Relaxed structures: Fm-3m PbSe(100) on P-62m CaAgAs(10-10)

5 cells of PbSe(100) on 3 of CaAgAs(10-10), with [011] along [0001]; the film is strained by −0.9% and −1.9% in the plane and +0.6% along its normal. The learned potential PET-MAD placed the film on the substrate, for up to three pairs of terminations. DFT then relaxed up to 6 Å on each side of the interface, with the rest of the substrate held and the rest of the film rigid, and the same atoms of each slab alone.

The interface (36 Ag, 36 As, 36 Ca, 40 Pb and 40 Se atoms), relaxed in r2SCAN+rVV10:
188
Lattice="4.2642 0 0 0 21.5411 0 0 0 60.48" pbc="T T F"
As 0.001 0.005 6.532
As 0.001 7.186 6.532
As 0.001 14.366 6.532
Ca 4.263 2.899 6.62
Ca 4.263 10.079 6.62
Ca 4.263 17.259 6.62
Ag 2.132 5.588 6.789
Ag 2.132 12.768 6.789
Ag 2.132 19.948 6.789
Ag 2.127 0.902 8.081
Ag 2.127 8.082 8.081
Ag 2.127 15.263 8.081
As 2.132 3.571 8.534
As 2.132 10.751 8.534
As 2.132 17.932 8.534
Ca 4.263 5.732 9.134
Ca 4.263 12.912 9.134
Ca 4.263 20.093 9.134
Ca 4.263 2.072 10.177
Ca 4.263 9.253 10.177
Ca 4.263 16.433 10.177
As 2.131 7.178 10.698
As 2.131 14.358 10.698
As 2.131 21.539 10.698
Ag 2.132 4.486 11.186
Ag 2.132 11.667 11.186
Ag 2.132 18.847 11.186
Ag 2.132 1.798 12.738
As 0 3.59 12.738
Ca 0 6.562 12.738
Ag 2.132 8.979 12.738
As 0 10.771 12.738
Ca 0 13.742 12.738
Ag 2.132 16.159 12.738
As 0 17.951 12.738
Ca 0 20.922 12.738
Ag 2.132 4.486 14.289
Ag 2.132 11.667 14.289
Ag 2.132 18.847 14.289
As 2.132 0 14.81
As 2.132 7.18 14.81
As 2.132 14.361 14.81
Ca 0 2.104 15.311
Ca 0 9.285 15.311
Ca 0 16.465 15.311
Ca 0 5.695 16.383
Ca 0 12.875 16.383
Ca 0 20.055 16.383
As 2.132 3.59 16.883
As 2.132 10.771 16.883
As 2.132 17.951 16.883
Ag 2.132 0.896 17.404
Ag 2.132 8.076 17.404
Ag 2.132 15.257 17.404
As 0 0 18.956
Ca 0 2.971 18.956
Ag 2.132 5.388 18.956
As 0 7.18 18.956
Ca 0 10.152 18.956
Ag 2.132 12.569 18.956
As 0 14.361 18.956
Ca 0 17.332 18.956
Ag 2.132 19.749 18.956
Ag 2.132 0.896 20.508
Ag 2.132 8.076 20.508
Ag 2.132 15.257 20.508
As 2.132 3.59 21.029
As 2.132 10.771 21.029
As 2.132 17.951 21.029
Ca 0 5.695 21.529
Ca 0 12.875 21.529
Ca 0 20.055 21.529
Ca 0 2.104 22.601
Ca 0 9.285 22.601
Ca 0 16.465 22.601
As 2.132 0 23.102
As 2.132 7.18 23.102
As 2.132 14.361 23.102
Ag 2.132 4.486 23.623
Ag 2.132 11.667 23.623
Ag 2.132 18.847 23.623
As 0 3.584 25.141
As 0 10.773 25.144
Ag 2.132 1.794 25.163
Ca 0 6.535 25.224
Ag 2.132 8.949 25.181
Ca 0 13.79 25.161
Ag 2.132 16.186 25.173
As 0 17.942 25.158
Ca 0 20.901 25.17
Ag 2.132 4.527 26.649
Ag 2.132 11.723 26.607
Ag 2.132 18.838 26.732
As 2.132 14.394 27.224
As 2.132 21.501 27.191
As 2.132 7.13 27.334
Ca 0 2.113 27.731
Ca 0 9.343 27.711
Ca 0 16.564 27.804
Ca 0 12.831 28.734
Ca 0 20.048 28.867
As 2.132 3.587 29.143
Ca 0 5.561 29.199
As 2.132 10.834 29.173
As 2.132 18.012 29.346
Ag 2.133 0.935 29.642
Ag 2.132 8.298 29.668
Ag 2.132 15.325 29.712
Se 0.001 0.403 31.206
Se 0.001 14.021 31.278
Pb 2.132 11.766 31.848
Pb 2.133 3.223 31.907
Pb 2.133 19.838 31.877
Se 0 5.273 32.233
Se 0 9.623 32.444
Pb 2.132 7.561 32.491
Pb 2.133 15.98 32.564
Se 0.001 17.913 32.614
Se 2.133 7.4 35.346
Pb 0 5.169 35.37
Pb 0 9.659 35.373
Se 2.132 20.362 35.406
Pb 0 0.923 35.507
Se 2.132 3.08 35.466
Se 2.132 11.754 35.461
Pb 0 18.25 35.48
Pb 0 13.85 35.558
Se 2.132 16.004 35.571
Se 0.001 0.938 38.503
Pb 2.133 3.093 38.503
Se 0.001 5.247 38.503
Pb 2.133 7.401 38.503
Se 0.001 9.555 38.503
Pb 2.133 11.709 38.503
Se 0.001 13.863 38.503
Pb 2.133 16.017 38.503
Se 0.001 18.171 38.503
Pb 2.133 20.325 38.503
Pb 0.001 0.938 41.593
Se 2.133 3.093 41.593
Pb 0.001 5.247 41.593
Se 2.133 7.401 41.593
Pb 0.001 9.555 41.593
Se 2.133 11.709 41.593
Pb 0.001 13.863 41.593
Se 2.133 16.017 41.593
Pb 0.001 18.171 41.593
Se 2.133 20.325 41.593
Se 0.001 0.938 44.684
Pb 2.133 3.093 44.684
Se 0.001 5.247 44.684
Pb 2.133 7.401 44.684
Se 0.001 9.555 44.684
Pb 2.133 11.709 44.684
Se 0.001 13.863 44.684
Pb 2.133 16.017 44.684
Se 0.001 18.171 44.684
Pb 2.133 20.325 44.684
Pb 0.001 0.938 47.775
Se 2.133 3.093 47.775
Pb 0.001 5.247 47.775
Se 2.133 7.401 47.775
Pb 0.001 9.555 47.775
Se 2.133 11.709 47.775
Pb 0.001 13.863 47.775
Se 2.133 16.017 47.775
Pb 0.001 18.171 47.775
Se 2.133 20.325 47.775
Se 4.263 0.936 50.97
Pb 2.131 3.092 50.98
Se 4.263 5.244 50.97
Pb 2.131 7.4 50.98
Se 4.263 9.552 50.97
Pb 2.131 11.708 50.98
Se 4.263 13.86 50.97
Pb 2.131 16.017 50.98
Se 4.263 18.169 50.97
Pb 2.131 20.325 50.98
Pb 4.259 0.94 53.873
Se 2.13 3.092 53.893
Pb 4.259 5.248 53.873
Se 2.13 7.401 53.893
Pb 4.259 9.556 53.873
Se 2.13 11.709 53.893
Pb 4.259 13.865 53.873
Se 2.13 16.017 53.893
Pb 4.259 18.173 53.873
Se 2.13 20.325 53.893

The strained slab of Fm-3m PbSe(100) alone (40 Pb and 40 Se atoms), relaxed in r2SCAN+rVV10:
80
Lattice="4.2642 0 0 0 21.5411 0 0 0 34.56" pbc="T T F"
Se 4.263 0.936 6.538
Se 4.263 5.245 6.538
Se 4.263 9.553 6.538
Se 4.263 13.861 6.538
Se 4.263 18.169 6.538
Pb 2.129 3.09 6.576
Pb 2.129 7.399 6.576
Pb 2.129 11.707 6.576
Pb 2.129 16.015 6.576
Pb 2.129 20.323 6.576
Pb 4.263 0.936 9.467
Se 2.131 3.09 9.478
Pb 4.263 5.245 9.467
Se 2.131 7.399 9.478
Pb 4.263 9.553 9.467
Se 2.131 11.707 9.478
Pb 4.263 13.861 9.467
Se 2.131 16.015 9.478
Pb 4.263 18.169 9.467
Se 2.131 20.323 9.478
Se 0.001 0.935 12.646
Pb 2.133 3.089 12.646
Se 0.001 5.243 12.646
Pb 2.133 7.397 12.646
Se 0.001 9.551 12.646
Pb 2.133 11.705 12.646
Se 0.001 13.859 12.646
Pb 2.133 16.013 12.646
Se 0.001 18.167 12.646
Pb 2.133 20.322 12.646
Pb 0.001 0.935 15.737
Se 2.133 3.089 15.737
Pb 0.001 5.243 15.737
Se 2.133 7.397 15.737
Pb 0.001 9.551 15.737
Se 2.133 11.705 15.737
Pb 0.001 13.859 15.737
Se 2.133 16.013 15.737
Pb 0.001 18.167 15.737
Se 2.133 20.322 15.737
Se 0.001 0.935 18.827
Pb 2.133 3.089 18.827
Se 0.001 5.243 18.827
Pb 2.133 7.397 18.827
Se 0.001 9.551 18.827
Pb 2.133 11.705 18.827
Se 0.001 13.859 18.827
Pb 2.133 16.013 18.827
Se 0.001 18.167 18.827
Pb 2.133 20.322 18.827
Pb 0.001 0.935 21.918
Se 2.133 3.089 21.918
Pb 0.001 5.243 21.918
Se 2.133 7.397 21.918
Pb 0.001 9.551 21.918
Se 2.133 11.705 21.918
Pb 0.001 13.859 21.918
Se 2.133 16.013 21.918
Pb 0.001 18.167 21.918
Se 2.133 20.322 21.918
Se 4.263 0.932 25.114
Pb 2.132 3.088 25.123
Se 4.263 5.24 25.114
Pb 2.132 7.396 25.123
Se 4.263 9.548 25.114
Pb 2.132 11.705 25.123
Se 4.263 13.857 25.114
Pb 2.132 16.013 25.123
Se 4.263 18.165 25.114
Pb 2.132 20.321 25.123
Pb 4.259 0.936 28.016
Se 2.13 3.088 28.036
Pb 4.259 5.244 28.016
Se 2.13 7.397 28.036
Pb 4.259 9.553 28.016
Se 2.13 11.705 28.036
Pb 4.259 13.861 28.016
Se 2.13 16.013 28.036
Pb 4.259 18.169 28.016
Se 2.13 20.321 28.036

The interface (36 Ag, 36 As, 36 Ca, 40 Pb and 40 Se atoms), relaxed in r2SCAN+rVV10:
188
Lattice="4.2642 0 0 0 21.5411 0 0 0 60.48" pbc="T T F"
Ag 2.128 1.228 6.525
Ag 2.128 8.409 6.525
Ag 2.128 15.589 6.525
As 2.134 3.754 6.754
As 2.134 10.934 6.754
As 2.134 18.115 6.754
Ca 0.002 5.638 7.121
Ca 0.002 12.818 7.121
Ca 0.002 19.998 7.121
Ca 4.261 2.271 8.351
Ca 4.261 9.451 8.351
Ca 4.261 16.632 8.351
As 2.131 7.157 8.796
As 2.131 14.337 8.796
As 2.131 21.518 8.796
Ag 2.128 4.495 9.349
Ag 2.128 11.676 9.349
Ag 2.128 18.856 9.349
Ag 2.133 1.818 10.875
As 4.264 3.614 10.93
Ca 4.263 6.577 10.855
Ag 2.133 8.998 10.875
As 4.264 10.794 10.93
Ca 4.263 13.757 10.855
Ag 2.133 16.179 10.875
As 4.264 17.974 10.93
Ca 4.263 20.938 10.855
Ag 2.132 4.486 12.405
Ag 2.132 11.667 12.405
Ag 2.132 18.847 12.405
As 2.132 0 12.925
As 2.132 7.18 12.925
As 2.132 14.361 12.925
Ca 0 2.104 13.426
Ca 0 9.285 13.426
Ca 0 16.465 13.426
Ca 0 5.695 14.498
Ca 0 12.875 14.498
Ca 0 20.055 14.498
As 2.132 3.59 14.998
As 2.132 10.771 14.998
As 2.132 17.951 14.998
Ag 2.132 0.896 15.519
Ag 2.132 8.076 15.519
Ag 2.132 15.257 15.519
As 0 0 17.071
Ca 0 2.971 17.071
Ag 2.132 5.388 17.071
As 0 7.18 17.071
Ca 0 10.152 17.071
Ag 2.132 12.569 17.071
As 0 14.361 17.071
Ca 0 17.332 17.071
Ag 2.132 19.749 17.071
Ag 2.132 0.896 18.623
Ag 2.132 8.076 18.623
Ag 2.132 15.257 18.623
As 2.132 3.59 19.144
As 2.132 10.771 19.144
As 2.132 17.951 19.144
Ca 0 5.695 19.644
Ca 0 12.875 19.644
Ca 0 20.055 19.644
Ca 0 2.104 20.716
Ca 0 9.285 20.716
Ca 0 16.465 20.716
As 2.132 0 21.217
As 2.132 7.18 21.217
As 2.132 14.361 21.217
Ag 2.132 4.486 21.738
Ag 2.132 11.667 21.738
Ag 2.132 18.847 21.738
Ag 2.132 1.798 23.29
As 0 3.59 23.29
Ca 0 6.562 23.29
Ag 2.132 8.979 23.29
As 0 10.771 23.29
Ca 0 13.742 23.29
Ag 2.132 16.159 23.29
As 0 17.951 23.29
Ca 0 20.922 23.29
Ag 2.132 4.486 24.841
Ag 2.132 11.667 24.841
Ag 2.132 18.847 24.841
As 2.133 0.018 25.314
As 2.134 14.37 25.346
As 2.134 7.157 25.36
Ca 0 2.117 25.898
Ca 0.003 9.26 25.857
Ca 0.002 16.436 25.858
Ca 0.001 20.006 26.789
Ca 0.003 12.907 26.904
Ca 0.002 5.68 26.995
As 2.136 10.781 27.409
As 2.134 17.908 27.422
As 2.132 3.573 27.632
Ag 2.13 0.895 27.867
Ag 2.136 8.084 27.944
Ag 2.136 15.293 27.998
Ag 2.133 19.894 29.215
As 0.001 21.493 29.221
Ag 2.138 12.764 29.273
As 0.005 7.271 29.413
Ca 0.006 10.198 29.41
Ag 2.136 5.572 29.477
As 0.006 14.463 29.517
Ca 0.002 17.532 29.522
Ca 4.261 2.755 29.649
Se 2.144 10.444 31.517
Se 2.147 18.625 31.654
Pb 0.015 12.76 31.963
Pb 0.021 21.138 31.969
Se 2.148 1.837 32.085
Pb 0.02 8.189 32.133
Se 2.151 6.075 32.472
Pb 0.02 16.57 32.642
Pb 0.026 4.095 32.68
Se 2.147 14.604 32.724
Pb 2.157 1.65 35.313
Se 0.024 3.856 35.467
Pb 2.156 6.141 35.49
Pb 2.156 10.354 35.512
Se 0.024 12.436 35.494
Se 0.025 16.816 35.536
Pb 2.157 18.975 35.528
Se 0.025 21.096 35.511
Se 0.023 8.196 35.553
Pb 2.156 14.528 35.561
Se 2.157 1.713 38.558
Pb 0.025 3.868 38.558
Se 2.157 6.022 38.558
Pb 0.025 8.176 38.558
Se 2.157 10.33 38.558
Pb 0.025 12.484 38.558
Se 2.157 14.638 38.558
Pb 0.025 16.792 38.558
Se 2.157 18.946 38.558
Pb 0.025 21.1 38.558
Pb 2.157 1.713 41.648
Se 0.025 3.868 41.648
Pb 2.157 6.022 41.648
Se 0.025 8.176 41.648
Pb 2.157 10.33 41.648
Se 0.025 12.484 41.648
Pb 2.157 14.638 41.648
Se 0.025 16.792 41.648
Pb 2.157 18.946 41.648
Se 0.025 21.1 41.648
Se 2.157 1.713 44.739
Pb 0.025 3.868 44.739
Se 2.157 6.022 44.739
Pb 0.025 8.176 44.739
Se 2.157 10.33 44.739
Pb 0.025 12.484 44.739
Se 2.157 14.638 44.739
Pb 0.025 16.792 44.739
Se 2.157 18.946 44.739
Pb 0.025 21.1 44.739
Pb 2.157 1.713 47.83
Se 0.025 3.868 47.83
Pb 2.157 6.022 47.83
Se 0.025 8.176 47.83
Pb 2.157 10.33 47.83
Se 0.025 12.484 47.83
Pb 2.157 14.638 47.83
Se 0.025 16.792 47.83
Pb 2.157 18.946 47.83
Se 0.025 21.1 47.83
Se 2.155 1.711 51.025
Pb 0.023 3.867 51.035
Se 2.155 6.019 51.025
Pb 0.023 8.175 51.035
Se 2.155 10.327 51.025
Pb 0.023 12.483 51.035
Se 2.155 14.635 51.025
Pb 0.023 16.792 51.035
Se 2.155 18.944 51.025
Pb 0.023 21.1 51.035
Pb 2.151 1.715 53.928
Se 0.022 3.867 53.948
Pb 2.151 6.023 53.928
Se 0.022 8.176 53.948
Pb 2.151 10.332 53.928
Se 0.022 12.484 53.948
Pb 2.151 14.64 53.928
Se 0.022 16.792 53.948
Pb 2.151 18.948 53.928
Se 0.022 21.1 53.948

The interface (36 Ag, 36 As, 36 Ca, 40 Pb and 40 Se atoms), relaxed in r2SCAN+rVV10:
188
Lattice="4.2642 0 0 0 21.5411 0 0 0 61.44" pbc="T T F"
Ca 4.262 1.94 6.844
Ca 4.262 9.12 6.844
Ca 4.262 16.301 6.844
As 2.13 0.12 7.233
As 2.13 7.3 7.233
As 2.13 14.481 7.233
Ag 2.128 4.766 7.973
Ag 2.128 11.946 7.973
Ag 2.128 19.126 7.973
Ag 2.131 1.835 9.34
As 4.262 3.612 9.262
Ca 4.262 6.623 9.267
Ag 2.131 9.016 9.34
As 4.262 10.793 9.262
Ca 4.262 13.804 9.267
Ag 2.131 16.196 9.34
As 4.262 17.973 9.262
Ca 4.262 20.984 9.267
Ag 2.132 4.492 10.883
Ag 2.132 11.672 10.883
Ag 2.132 18.852 10.883
As 2.131 0.01 11.403
As 2.131 7.19 11.403
As 2.131 14.371 11.403
Ca 0 2.104 11.87
Ca 0 9.285 11.87
Ca 0 16.465 11.87
Ca 0 5.695 12.942
Ca 0 12.875 12.942
Ca 0 20.055 12.942
As 2.132 3.59 13.443
As 2.132 10.771 13.443
As 2.132 17.951 13.443
Ag 2.132 0.896 13.964
Ag 2.132 8.076 13.964
Ag 2.132 15.257 13.964
As 0 0 15.515
Ca 0 2.971 15.515
Ag 2.132 5.388 15.515
As 0 7.18 15.515
Ca 0 10.152 15.515
Ag 2.132 12.569 15.515
As 0 14.361 15.515
Ca 0 17.332 15.515
Ag 2.132 19.749 15.515
Ag 2.132 0.896 17.067
Ag 2.132 8.076 17.067
Ag 2.132 15.257 17.067
As 2.132 3.59 17.588
As 2.132 10.771 17.588
As 2.132 17.951 17.588
Ca 0 5.695 18.089
Ca 0 12.875 18.089
Ca 0 20.055 18.089
Ca 0 2.104 19.16
Ca 0 9.285 19.16
Ca 0 16.465 19.16
As 2.132 0 19.661
As 2.132 7.18 19.661
As 2.132 14.361 19.661
Ag 2.132 4.486 20.182
Ag 2.132 11.667 20.182
Ag 2.132 18.847 20.182
Ag 2.132 1.798 21.734
As 0 3.59 21.734
Ca 0 6.562 21.734
Ag 2.132 8.979 21.734
As 0 10.771 21.734
Ca 0 13.742 21.734
Ag 2.132 16.159 21.734
As 0 17.951 21.734
Ca 0 20.922 21.734
Ag 2.132 4.486 23.286
Ag 2.132 11.667 23.286
Ag 2.132 18.847 23.286
As 2.132 0 23.806
As 2.132 7.18 23.806
As 2.132 14.361 23.806
Ca 0 2.104 24.307
Ca 0 9.285 24.307
Ca 0 16.465 24.307
Ca 0.001 5.689 25.394
Ca 0.001 12.866 25.403
Ca 0.001 20.028 25.355
As 2.134 3.595 25.851
As 2.133 10.751 25.877
As 2.133 17.935 25.87
Ag 2.133 0.9 26.315
Ag 2.133 8.03 26.387
Ag 2.133 15.24 26.393
As 0.002 0.021 27.878
Ag 2.135 5.408 27.931
Ag 2.135 12.596 27.895
Ag 2.135 19.772 27.89
Ca 0.004 3.003 27.952
Ca 0.003 10.083 27.974
As 0.002 14.364 28.044
Ca 0.002 17.354 28.011
As 0.002 7.097 28.059
Ag 2.135 1.042 29.224
Ag 2.134 8.182 29.363
Ag 2.135 15.488 29.376
As 2.138 3.573 29.942
As 2.136 10.774 29.923
As 2.136 18.082 29.998
Ca 0.004 20.015 30.337
Ca 0.005 12.656 30.474
Ca 0.006 5.386 30.675
Pb 2.144 1.808 32.409
Se 0.014 7.744 32.67
Pb 2.144 10.098 32.722
Pb 2.142 18.693 33.003
Se 0.015 20.921 32.981
Se 0.014 16.502 33.144
Se 0.013 3.621 33.216
Se 0.014 12.161 33.223
Pb 2.144 14.528 33.169
Pb 2.144 5.832 33.408
Se 2.147 14.377 36.025
Se 2.147 1.457 36.115
Pb 0.015 16.62 36.112
Pb 0.015 20.884 36.061
Pb 0.015 3.497 36.177
Se 2.147 5.806 36.199
Pb 0.015 8.009 36.161
Se 2.147 10.069 36.171
Pb 0.015 12.202 36.177
Se 2.147 18.712 36.188
Pb 2.148 1.466 39.232
Se 0.016 3.62 39.232
Pb 2.148 5.774 39.232
Se 0.016 7.928 39.232
Pb 2.148 10.082 39.232
Se 0.016 12.236 39.232
Pb 2.148 14.39 39.232
Se 0.016 16.544 39.232
Pb 2.148 18.699 39.232
Se 0.016 20.853 39.232
Se 2.148 1.466 42.323
Pb 0.016 3.62 42.323
Se 2.148 5.774 42.323
Pb 0.016 7.928 42.323
Se 2.148 10.082 42.323
Pb 0.016 12.236 42.323
Se 2.148 14.39 42.323
Pb 0.016 16.544 42.323
Se 2.148 18.699 42.323
Pb 0.016 20.853 42.323
Pb 2.148 1.466 45.413
Se 0.016 3.62 45.413
Pb 2.148 5.774 45.413
Se 0.016 7.928 45.413
Pb 2.148 10.082 45.413
Se 0.016 12.236 45.413
Pb 2.148 14.39 45.413
Se 0.016 16.544 45.413
Pb 2.148 18.699 45.413
Se 0.016 20.853 45.413
Se 2.148 1.466 48.504
Pb 0.016 3.62 48.504
Se 2.148 5.774 48.504
Pb 0.016 7.928 48.504
Se 2.148 10.082 48.504
Pb 0.016 12.236 48.504
Se 2.148 14.39 48.504
Pb 0.016 16.544 48.504
Se 2.148 18.699 48.504
Pb 0.016 20.853 48.504
Pb 2.146 1.465 51.709
Se 0.014 3.617 51.7
Pb 2.146 5.773 51.709
Se 0.014 7.925 51.7
Pb 2.146 10.082 51.709
Se 0.014 12.233 51.7
Pb 2.146 14.39 51.709
Se 0.014 16.542 51.7
Pb 2.146 18.698 51.709
Se 0.014 20.85 51.7
Se 2.145 1.465 54.622
Pb 0.01 3.621 54.602
Se 2.145 5.774 54.622
Pb 0.01 7.93 54.602
Se 2.145 10.082 54.622
Pb 0.01 12.238 54.602
Se 2.145 14.39 54.622
Pb 0.01 16.546 54.602
Se 2.145 18.698 54.622
Pb 0.01 20.854 54.602
